Relaxed structures from a DFT study of the aqueous equilibrium [Ru(NO3)(H2O)5]²⁺ + NO3⁻ ⇌ [Ru(NO3)2(H2O)4]⁺ + H2O; ligand, in any protonation state: nitrate

They can include metastable forms and fragments. Learned potentials proposed many of the starting structures.

A dissolved species (8 H, 2 N, 10 O and 1 Ru atoms, charge +1, doublet), relaxed in B3LYP-D4 in a continuum of water:
21
pbc="F F F"
Ru 0.246 -0.003 0.233
O -1.752 0.093 0.317
N -2.609 -0.896 0.153
O -3.788 -0.591 0.204
O -2.203 -2.04 -0.04
O 0.176 -0.079 -1.767
N -0.017 0.925 -2.601
O -0.136 2.07 -2.171
O -0.067 0.632 -3.782
O 0.469 -2.085 0.134
O 0.314 -0.16 2.273
O 0.182 2.077 0.488
O 2.286 0.132 0.141
H 0.999 -2.384 -0.626
H -0.434 -2.449 0.004
H 0.621 0.611 2.783
H 0.743 -0.952 2.644
H -0.542 2.376 1.067
H 0.002 2.456 -0.4
H 2.7 0.914 0.55
H 2.81 -0.649 0.395

A dissolved species (8 H, 2 N, 10 O and 1 Ru atoms, charge +1, doublet), relaxed in B3LYP-D4 in a continuum of water:
21
pbc="F F F"
Ru -0.033 0.072 -0.119
O -0.919 -1.408 0.91
N -1.9 -1.303 1.783
O -2.331 -2.351 2.229
O -2.327 -0.193 2.101
O 1.471 0.077 1.213
N 2.659 -0.474 1.08
O 3.451 -0.259 1.981
O 2.915 -1.159 0.09
O 0.668 -1.492 -1.317
O -0.747 1.671 1.026
O 0.983 1.422 -1.279
O -1.673 0.206 -1.341
H -1.531 0.121 -2.301
H 0.532 2.256 -1.503
H 1.607 -1.629 -1.058
H -1.146 2.375 0.484
H -2.266 0.965 -1.197
H 0.671 -1.276 -2.266
H -1.47 1.303 1.582
H 1.385 1.077 -2.097

A dissolved species (8 H, 2 N, 10 O and 1 Ru atoms, charge +1, doublet), relaxed in B3LYP-D4 in a continuum of water:
21
pbc="F F F"
Ru 0.088 -0.118 -0.011
O -1.857 0.065 0.453
N -2.397 0.109 1.654
O -1.681 0.096 2.654
O -3.614 0.162 1.69
O 0.201 1.874 -0.229
N 0.188 2.555 -1.357
O 0.012 1.974 -2.427
O 0.357 3.757 -1.257
O 2.01 -0.306 -0.702
O -0.646 -0.56 -1.919
O 0.869 0.27 1.89
O 0.014 -2.119 0.423
H 2.657 -0.756 -0.129
H 2.122 -0.657 -1.604
H -0.503 0.25 -2.458
H -0.154 -1.276 -2.359
H 1.506 -0.405 2.185
H 0.108 0.23 2.51
H 0.304 -2.741 -0.269
H 0.418 -2.403 1.262

A dissolved species (6 H, 2 N, 9 O and 1 Ru atoms, charge +1, doublet), relaxed in B3LYP-D4 in a continuum of water:
18
pbc="F F F"
Ru -0.263 -0.035 0.161
O -2.171 0.419 -0.511
N -2.563 -0.807 -0.443
O -1.615 -1.575 -0.012
O -3.657 -1.187 -0.733
O 0.183 -0.34 -1.757
N 1.394 -0.246 -2.292
O 2.379 -0.207 -1.563
O 1.433 -0.217 -3.507
O 0.795 1.743 0.18
O 1.51 -0.824 0.92
O -0.851 0.243 2.095
H 1.585 1.783 0.75
H -1.776 0.476 2.291
H 1.444 -1.766 1.162
H 0.265 2.536 0.377
H 2.182 -0.765 0.206
H -0.274 0.769 2.678

A dissolved species (6 H, 2 N, 9 O and 1 Ru atoms, charge +1, doublet), relaxed in B3LYP-D4 in a continuum of water:
18
pbc="F F F"
Ru -0.117 -0.015 -0.306
O -0.716 1.299 1.072
N -0.504 1.208 2.378
O -0.139 0.14 2.86
O -0.708 2.221 3.019
O -1.966 0.234 -1.169
N -1.596 1.257 -1.873
O -0.356 1.536 -1.67
O -2.316 1.855 -2.613
O 1.822 0.094 0.387
O 0.434 -1.262 -1.826
O -0.309 -1.711 0.896
H 2.5 0.293 -0.284
H 1.201 -1.847 -1.691
H -0.291 -1.4 1.828
H 0.474 -0.912 -2.735
H 2.156 -0.652 0.92
H 0.432 -2.338 0.805

A dissolved species (8 H, 2 N, 10 O and 1 Ru atoms, charge +1, doublet), relaxed in B3LYP-D4 in a continuum of water:
21
pbc="F F F"
Ru -0.155 -0.288 0.025
O 1.588 0.452 0.683
N 1.787 1.227 1.73
O 0.847 1.533 2.461
O 2.934 1.598 1.907
O -0.574 1.455 -0.868
N -0.13 1.888 -2.031
O -0.504 2.998 -2.364
O 0.617 1.183 -2.708
O 0.167 -1.985 1.126
O 0.993 -1.169 -1.489
O -1.402 0.398 1.563
O -1.817 -1.114 -0.836
H -1.687 -1.896 -1.402
H -0.837 0.961 2.136
H 0.384 -2.804 0.645
H 1.882 -1.435 -1.195
H -2.131 0.963 1.251
H 1.12 -0.475 -2.172
H -2.589 -1.284 -0.267
H -0.495 -2.206 1.805

A dissolved species (8 H, 2 N, 10 O and 1 Ru atoms, charge +1, doublet), relaxed in B3LYP-D4 in a continuum of water:
21
pbc="F F F"
Ru 0.002 0.33 -0.009
O -0.639 -1.073 1.271
N -1.766 -1.755 1.215
O -2.579 -1.532 0.32
O -1.926 -2.589 2.089
O 0.658 -1.095 -1.257
N 1.771 -1.796 -1.161
O 1.937 -2.648 -2.016
O 2.565 -1.572 -0.25
O -1.671 0.418 -1.268
O -0.875 1.774 1.149
O 1.677 0.461 1.244
O 0.863 1.756 -1.201
H 1.47 0.312 2.184
H -2.275 -0.294 -0.966
H 1.543 2.32 -0.791
H -1.546 2.336 0.722
H -1.464 0.23 -2.201
H -0.293 2.352 1.674
H 0.273 2.331 -1.72
H 2.277 -0.268 0.972

A dissolved species (8 H, 2 N, 10 O and 1 Ru atoms, charge +1, doublet), relaxed in B3LYP-D4 in a continuum of water:
21
pbc="F F F"
Ru -0.076 -0.221 0.149
O 1.127 0.087 -1.425
N 2.423 0.321 -1.406
O 3.029 0.359 -0.337
O 2.951 0.483 -2.493
O -0.516 1.732 0.222
N -1.302 2.411 -0.591
O -1.422 3.598 -0.346
O -1.853 1.844 -1.532
O 1.285 0.196 1.685
O 0.546 -2.169 0.228
O -1.434 -0.795 -1.343
O -1.466 -0.568 1.612
H -1.14 -0.868 2.48
H 2.146 0.371 1.247
H 0.934 -2.483 1.064
H -2.164 -1.351 -1.017
H -1.843 0.035 -1.672
H -2.237 -1.116 1.378
H 1.068 0.996 2.197
H -0.057 -2.862 -0.099

A dissolved species (8 H, 2 N, 10 O and 1 Ru atoms, charge +1, doublet), relaxed in B3LYP-D4 in a continuum of water:
21
pbc="F F F"
Ru -0.006 0.108 -0.088
O 1.275 -0.497 1.34
N 2.423 -1.119 1.177
O 3.083 -1.298 2.186
O 2.774 -1.485 0.055
O -1.143 -1.508 0.273
N -2.26 -1.558 0.969
O -2.661 -0.558 1.564
O -2.838 -2.63 0.975
O -0.77 1.325 1.432
O -1.427 0.822 -1.38
O 1.267 1.634 -0.589
O 0.76 -1.059 -1.644
H -1.601 0.894 1.732
H -1.017 2.214 1.119
H -1.146 1.044 -2.286
H -1.984 1.553 -1.057
H 0.902 2.537 -0.606
H 1.799 1.517 -1.397
H 1.63 -1.39 -1.324
H 0.94 -0.546 -2.452

A dissolved species with 12 outer waters (32 H, 2 N, 22 O and 1 Ru atoms, charge +1, doublet), relaxed in B3LYP-D4 in a continuum of water:
57
pbc="F F F"
Ru -1.255 0.101 0.106
O -3.269 -0.02 0.411
N -4.144 -0.687 -0.292
O -5.31 -0.605 0.068
O -3.782 -1.35 -1.267
O -1.585 1.369 -1.454
N -2.059 2.58 -1.417
O -2.342 3.112 -0.346
O -2.211 3.137 -2.504
O -1.084 -1.359 -1.402
O -0.96 -1.327 1.505
O -1.288 1.551 1.613
O 0.728 0.396 -0.04
H -0.608 -0.998 -2.225
H -2.007 -1.554 -1.664
H -0.507 -1.057 2.363
H -0.541 -2.16 1.153
H -1.713 1.294 2.481
H -1.781 2.314 1.255
H 1.152 0.732 0.823
H 1.265 -0.417 -0.289
O 1.913 1.03 2.178
H 2.731 0.503 2.019
H 1.384 0.517 2.828
O 2.998 -0.507 -2.747
H 2.151 -0.062 -2.943
H 2.767 -1.082 -1.981
O 1.866 -2.116 -4.846
H 2.479 -1.742 -4.179
H 1.789 -3.055 -4.616
O 0.13 -0.466 3.73
H 0.361 -1.112 4.414
H -0.666 0.022 4.057
O 4.049 -0.448 1.238
H 4.863 -0.721 1.686
H 4.331 0.102 0.461
O 4.581 1.003 -1.013
H 4.02 0.561 -1.695
H 4.224 1.9 -0.937
O -1.346 1.511 -4.747
H -1.681 2.06 -4.01
H -2.14 1.143 -5.164
O 2.266 -1.723 -0.421
H 1.708 -2.477 -0.137
H 2.919 -1.527 0.289
O 0.166 -0.369 -3.442
H -0.382 0.268 -3.965
H 0.543 -1.02 -4.072
O 0.105 -3.331 0.124
H -0.159 -4.264 0.155
H -0.355 -2.929 -0.645
O -2.184 0.907 4.023
H -2.311 1.703 4.604
H -2.992 0.378 4.104
O -2.495 3.101 5.583
H -1.715 3.281 6.133
H -2.614 3.909 5.058
